Relaxed point defects in LuBi3O6 (R-3)

Each is one defect in a periodic cell, named by the atoms that it adds and removes. Nearby atoms may have rearranged, and its site needn't be the most stable one. Unless it was free, the lattice is the bulk crystal's, which may come from another functional.

K in place of one Bi atom (Bi17KLu6O36, charge -2), loosely relaxed in r2SCAN:
60
Lattice="5.1682 -8.9515 0 -5.1682 -8.9515 0 0 0 -10.9509" pbc="T T T"
Lu 5.101 -9 -10.922
O -1.36 -13.198 -10.325
O 1.794 -12.395 -10.329
O -0.387 -10.114 -10.261
O 3.156 -8.963 -9.877
O -3.932 -7.705 -9.727
Bi 1.605 -4.043 -9.584
Bi 0.965 -8.371 -9.509
Bi -2.534 -5.566 -9.484
O 0.506 -1.524 -9.392
Lu 0.008 -11.944 -9.068
O 1.582 -6.089 -8.882
K -0.989 -15.507 -8.787
Bi 3.577 -10.924 -8.733
Bi -2.713 -9.178 -8.721
O -0.81 -4.397 -8.65
O -1.231 -7.361 -8.529
O 0.841 -13.636 -7.907
O -1.856 -11.785 -7.906
O 1.192 -10.444 -7.947
Lu 0.012 -5.982 -7.322
O 3.831 -10.159 -6.725
O -3.3 -9.097 -6.658
O -0.619 -15.891 -6.269
O 0.941 -7.564 -6.074
O 1.1 -4.527 -6.006
Bi 0.819 -14.261 -5.897
Bi -2.427 -11.622 -5.896
Bi 1.592 -9.962 -5.889
O -1.599 -5.808 -5.753
Lu -0.015 -17.849 -5.49
O -0.996 -13.175 -5.131
O -0.651 -10.328 -5.083
Bi 2.546 -6.434 -5.067
Bi -0.878 -3.663 -5.11
Bi -1.652 -7.914 -5.02
O 1.842 -12.072 -4.949
O 3.286 -8.513 -4.286
O 0.393 -1.786 -4.328
O -3.753 -7.706 -4.22
Lu 0.077 -11.867 -3.663
O -0.525 -4.227 -3.073
O -1.284 -7.462 -2.902
O 1.847 -6.531 -2.927
O 1.01 -10.448 -2.258
Bi 0.835 -2.333 -2.3
O 0.667 -13.508 -2.24
O -1.649 -11.749 -2.249
Bi 2.703 -8.499 -2.205
Bi -3.566 -7.148 -2.151
Lu 0.009 -5.992 -1.819
O -3.535 -9.238 -1.451
O -0.635 -16.358 -1.439
Bi -1.569 -13.781 -1.432
Bi 2.469 -12.439 -1.401
O 4.197 -10.49 -1.383
Bi -0.803 -9.594 -1.364
O -1.821 -5.469 -0.664
O 1.319 -4.574 -0.725
O 0.561 -7.827 -0.643

K in place of one Bi atom (Bi17KLu6O36), loosely relaxed in r2SCAN:
60
Lattice="5.1682 -8.9515 0 -5.1682 -8.9515 0 0 0 -10.9509" pbc="T T T"
O -1.413 -13.245 -10.298
O 1.674 -12.785 -10.291
O -0.119 -10.263 -10.33
O 3.073 -8.878 -9.875
O -3.845 -7.413 -9.808
Bi 1.661 -4.055 -9.636
Bi 0.991 -8.414 -9.543
Bi -2.631 -5.6 -9.425
O 0.504 -1.172 -9.269
Lu 0.016 -12.013 -9.042
O 1.49 -6.025 -8.906
K -1.094 -15.512 -8.774
Bi 3.574 -10.897 -8.713
Bi -2.776 -9.131 -8.689
O -1.47 -7.132 -8.516
O -1.123 -4.385 -8.529
O 0.98 -13.878 -7.995
O 1.307 -10.576 -7.973
O -1.864 -11.83 -7.942
Lu -0.014 -5.899 -7.271
O 3.89 -10.27 -6.718
O -3.32 -9.012 -6.67
O -0.639 -15.914 -6.27
O 0.866 -7.555 -6.125
O 1.154 -4.504 -6.072
Bi 0.842 -14.395 -5.867
Bi -2.422 -11.712 -5.922
Bi 1.563 -9.954 -5.894
O -1.617 -5.834 -5.673
Lu 5.128 -8.936 -5.482
O -0.966 -13.218 -5.167
O -0.575 -10.42 -5.201
Bi 2.507 -6.447 -5.111
Bi -1.634 -7.914 -4.989
Bi -1.01 -3.623 -5
O 1.938 -12.032 -4.913
O 3.22 -8.512 -4.346
O -3.785 -7.639 -4.251
O 0.258 -1.763 -4.224
Lu 0.12 -11.898 -3.683
O -1.289 -7.49 -2.864
O 1.815 -6.523 -2.936
O -0.776 -4.22 -2.912
O 0.982 -10.347 -2.396
O 0.819 -13.548 -2.342
Bi 2.631 -8.494 -2.257
O -1.577 -11.746 -2.236
Bi -3.591 -7.117 -2.17
Bi 0.822 -2.286 -2.236
Lu -0.002 -6.033 -1.789
O -0.663 -16.295 -1.477
Bi -1.587 -13.808 -1.45
Bi 2.533 -12.534 -1.374
Bi -0.785 -9.654 -1.362
O -3.605 -9.235 -1.442
O 4.226 -10.535 -1.2
O 1.394 -4.631 -0.767
O 0.618 -7.855 -0.644
O -1.793 -5.523 -0.486
Lu 5.036 -8.9 -0.016

K in place of one Bi atom (Bi17KLu6O36, charge -1, atomic moments summing to 0.9 μB), loosely relaxed in r2SCAN:
60
Lattice="5.1682 -8.9515 0 -5.1682 -8.9515 0 0 0 -10.9509" pbc="T T T"
Lu 5.076 -8.972 -10.934
O -1.384 -13.199 -10.318
O 1.767 -12.525 -10.318
O -0.287 -10.155 -10.278
O 3.12 -8.916 -9.878
O -3.896 -7.608 -9.756
Bi 1.647 -4.029 -9.62
Bi 0.982 -8.369 -9.525
Bi -2.556 -5.576 -9.464
O 0.521 -1.365 -9.305
Lu 0.018 -11.959 -9.061
O 1.553 -6.038 -8.902
K -1.015 -15.507 -8.774
Bi 3.576 -10.894 -8.72
Bi -2.748 -9.163 -8.71
O -1.306 -7.258 -8.572
O -0.944 -4.385 -8.581
O 0.917 -13.709 -7.951
O 1.242 -10.481 -7.959
O -1.844 -11.817 -7.915
Lu 0.01 -5.955 -7.301
O 3.84 -10.192 -6.715
O -3.303 -9.049 -6.664
O -0.627 -15.894 -6.265
O 0.952 -7.575 -6.14
O 1.083 -4.515 -6.019
Bi 0.853 -14.286 -5.893
Bi -2.414 -11.648 -5.899
Bi 1.577 -9.966 -5.89
O -1.618 -5.836 -5.739
Lu -0.022 -17.855 -5.488
O -0.995 -13.199 -5.147
O -0.634 -10.368 -5.132
Bi 2.558 -6.444 -5.097
Bi -0.893 -3.647 -5.079
O 1.839 -12.102 -4.978
Bi -1.657 -7.916 -5.002
O 3.269 -8.503 -4.31
O 0.343 -1.783 -4.3
O -3.757 -7.701 -4.217
Lu 0.086 -11.886 -3.676
O -0.577 -4.223 -3.03
O -1.287 -7.463 -2.88
O 1.861 -6.519 -2.925
O 0.712 -13.517 -2.262
O -1.636 -11.755 -2.257
O 1.006 -10.438 -2.298
Bi 0.84 -2.333 -2.28
Bi 2.686 -8.479 -2.225
Bi -3.567 -7.152 -2.15
Lu 0.016 -5.999 -1.819
O -0.645 -16.352 -1.454
Bi -1.566 -13.792 -1.449
Bi 2.489 -12.461 -1.396
Bi -0.785 -9.614 -1.364
O -3.559 -9.241 -1.435
O 4.219 -10.531 -1.286
O 1.357 -4.585 -0.751
O 0.593 -7.836 -0.648
O -1.792 -5.458 -0.6
